Relaxed crystal structures

Sn5As6 (R-3m), relaxed in r2SCAN:
{"group": "R-3m", "cell": {"a": 4.038, "c": 56.546}, "sites": [["Sn", "3a", 0, 0, 0], ["As", "6c", 0, 0, 0.3641], ["Sn", "6c", 0, 0, 0.7254], ["As", "6c", 0, 0, 0.0933], ["Sn", "6c", 0, 0, 0.4522], ["As", "6c", 0, 0, 0.8224]]}

Y5As6 (R-3m), no spin, relaxed in r2SCAN:
{"group": "R-3m", "cell": {"a": 4.23, "c": 51.417}, "sites": [["Y", "3a", 0, 0, 0], ["As", "6c", 0, 0, 0.3655], ["Y", "6c", 0, 0, 0.7304], ["As", "6c", 0, 0, 0.0962], ["Y", "6c", 0, 0, 0.4612], ["As", "6c", 0, 0, 0.8303]]}

Sn5As6 (P-3m1), relaxed in r2SCAN:
{"group": "P-3m1", "cell": {"a": 4.095, "c": 19.88}, "sites": [["Sn", "1a", 0, 0, 0], ["As", "2d", "1/3", "2/3", 0.0797], ["Sn", "2d", "2/3", "1/3", 0.1692], ["As", "2c", 0, 0, 0.237], ["Sn", "2c", 0, 0, 0.3694], ["As", "2d", "1/3", "2/3", 0.4294]]}

Pt6Sn5 (C2/c), relaxed in r2SCAN:
{"group": "C2/c", "cell": {"a": 11.76, "b": 7.414, "c": 10.157, "beta": 101.42}, "sites": [["Pt", "4a", 0, 0, 0], ["Pt", "4e", 0, 0.1665, 0.25], ["Pt", "8f", 0.1021, 0.5063, 0.203], ["Pt", "8f", 0.2005, 0.0127, 0.9068], ["Sn", "4e", 0, 0.813, 0.25], ["Sn", "8f", 0.1084, 0.3442, 0.4636], ["Sn", "8f", 0.2058, 0.1671, 0.149]]}

Pt6Sn5 (C2/c), relaxed in PBEsol:
{"group": "C2/c", "cell": {"a": 11.703, "b": 7.385, "c": 10.102, "beta": 101.35}, "sites": [["Pt", "4a", 0, 0, 0], ["Pt", "4e", 0, 0.1645, 0.25], ["Pt", "8f", 0.1021, 0.5019, 0.2034], ["Pt", "8f", 0.1999, 0.0127, 0.905], ["Sn", "4e", 0, 0.8101, 0.25], ["Sn", "8f", 0.1085, 0.3432, 0.4648], ["Sn", "8f", 0.2062, 0.1654, 0.1489]]}

Sn5As6 (C2/m), relaxed in r2SCAN:
{"group": "C2/m", "cell": {"a": 20.975, "b": 4.128, "c": 8.621, "beta": 128.79}, "sites": [["Sn", "2a", 0, 0, 0], ["Sn", "4i", 0.7524, 0, 0.2992], ["Sn", "4i", 0.6251, 0, 0.8461], ["As", "4i", 0.1723, 0, 0.2879], ["As", "4i", 0.4772, 0, 0.7479], ["As", "4i", 0.8981, 0, 0.3872]]}

Sn5As6 (P-3m1), no spin, relaxed in r2SCAN:
{"group": "P-3m1", "cell": {"a": 4.077, "c": 20.285}, "sites": [["Sn", "1a", 0, 0, 0], ["As", "2d", "1/3", "2/3", 0.0743], ["As", "2d", "2/3", "1/3", 0.1675], ["Sn", "2c", 0, 0, 0.2314], ["Sn", "2c", 0, 0, 0.3738], ["As", "2d", "1/3", "2/3", 0.4335]]}

Sn5As6 (P-3m1), relaxed in r2SCAN:
{"group": "P-3m1", "cell": {"a": 4.077, "c": 20.285}, "sites": [["Sn", "1a", 0, 0, 0], ["As", "2d", "1/3", "2/3", 0.0743], ["As", "2d", "2/3", "1/3", 0.1675], ["Sn", "2c", 0, 0, 0.2314], ["Sn", "2c", 0, 0, 0.3738], ["As", "2d", "1/3", "2/3", 0.4335]]}

Au6Sn5 (C2/c), relaxed in r2SCAN:
{"group": "C2/c", "cell": {"a": 12.36, "b": 7.81, "c": 10.406, "beta": 96.71}, "sites": [["Au", "4a", 0, 0, 0], ["Au", "4e", 0, 0.1829, 0.25], ["Au", "8f", 0.1138, 0.5019, 0.2378], ["Au", "8f", 0.1977, 0.0099, 0.8962], ["Sn", "4e", 0, 0.8154, 0.25], ["Sn", "8f", 0.1183, 0.328, 0.4832], ["Sn", "8f", 0.2046, 0.1703, 0.1426]]}

Sn5As6 (P-3m1), relaxed in r2SCAN:
{"group": "P-3m1", "cell": {"a": 4.108, "c": 21.658}, "sites": [["Sn", "1a", 0, 0, 0], ["As", "2d", "1/3", "2/3", 0.0642], ["Sn", "2d", "1/3", "2/3", 0.1849], ["As", "2d", "2/3", "1/3", 0.2396], ["As", "2d", "1/3", "2/3", 0.3794], ["Sn", "2c", 0, 0, 0.4343]]}

Sn5Sb6 (R-3m), relaxed in r2SCAN:
{"group": "R-3m", "cell": {"a": 4.339, "c": 59.924}, "sites": [["Sn", "3a", 0, 0, 0], ["Sb", "6c", 0, 0, 0.3638], ["Sn", "6c", 0, 0, 0.725], ["Sb", "6c", 0, 0, 0.092], ["Sn", "6c", 0, 0, 0.4512], ["Sb", "6c", 0, 0, 0.82]]}

Sn5Sb6 (R-3m), relaxed in PBEsol:
{"group": "R-3m", "cell": {"a": 4.302, "c": 58.892}, "sites": [["Sn", "3a", 0, 0, 0], ["Sb", "6c", 0, 0, 0.3639], ["Sn", "6c", 0, 0, 0.7258], ["Sb", "6c", 0, 0, 0.0918], ["Sn", "6c", 0, 0, 0.4523], ["Sb", "6c", 0, 0, 0.8195]]}

Sn5As6 (P3m1), no spin, relaxed in r2SCAN:
{"group": "P3m1", "cell": {"a": 4.045, "c": 20.706}, "sites": [["As", "1a", 0, 0, 0], ["Sn", "1b", "1/3", "2/3", 0.0608], ["As", "1c", "2/3", "1/3", 0.1646], ["Sn", "1a", 0, 0, 0.2336], ["As", "1b", "1/3", "2/3", 0.3229], ["Sn", "1c", "2/3", "1/3", 0.3996], ["As", "1a", 0, 0, 0.4774], ["Sn", "1b", "1/3", "2/3", 0.5635], ["As", "1c", "2/3", "1/3", 0.6294], ["Sn", "1c", "2/3", "1/3", 0.7563], ["As", "1a", 0, 0, 0.8149]]}

Sn5As6 (R-3m), no spin, relaxed in r2SCAN:
{"group": "R-3m", "cell": {"a": 4.106, "c": 55.026}, "sites": [["Sn", "3a", 0, 0, 0], ["As", "6c", 0, 0, 0.6964], ["Sn", "6c", 0, 0, 0.3933], ["As", "6c", 0, 0, 0.0885], ["Sn", "6c", 0, 0, 0.7869], ["As", "6c", 0, 0, 0.4782]]}

Sn5As6 (P-3m1), no spin, relaxed in r2SCAN:
{"group": "P-3m1", "cell": {"a": 4.027, "c": 19.014}, "sites": [["Sn", "1a", 0, 0, 0], ["As", "2d", "1/3", "2/3", 0.0859], ["Sn", "2d", "2/3", "1/3", 0.1793], ["As", "2c", 0, 0, 0.2573], ["Sn", "2d", "1/3", "2/3", 0.3646], ["As", "2d", "2/3", "1/3", 0.4341]]}

Sn5As6 (R3m), no spin, relaxed in r2SCAN:
{"group": "R3m", "cell": {"a": 4.053, "c": 59.544}, "sites": [["As", "3a", 0, 0, 0], ["Sn", "3a", 0, 0, 0.3546], ["As", "3a", 0, 0, 0.7235], ["Sn", "3a", 0, 0, 0.081], ["As", "3a", 0, 0, 0.4449], ["Sn", "3a", 0, 0, 0.8051], ["As", "3a", 0, 0, 0.1653], ["Sn", "3a", 0, 0, 0.5286], ["As", "3a", 0, 0, 0.8847], ["Sn", "3a", 0, 0, 0.929], ["As", "3a", 0, 0, 0.2826]]}

Sn5As6 (R3m), relaxed in r2SCAN:
{"group": "R3m", "cell": {"a": 4.058, "c": 58.212}, "sites": [["As", "3a", 0, 0, 0], ["Sn", "3a", 0, 0, 0.6886], ["As", "3a", 0, 0, 0.3909], ["Sn", "3a", 0, 0, 0.0826], ["As", "3a", 0, 0, 0.7801], ["Sn", "3a", 0, 0, 0.4745], ["As", "3a", 0, 0, 0.1684], ["Sn", "3a", 0, 0, 0.866], ["As", "3a", 0, 0, 0.5559], ["Sn", "3a", 0, 0, 0.6013], ["As", "3a", 0, 0, 0.2887]]}
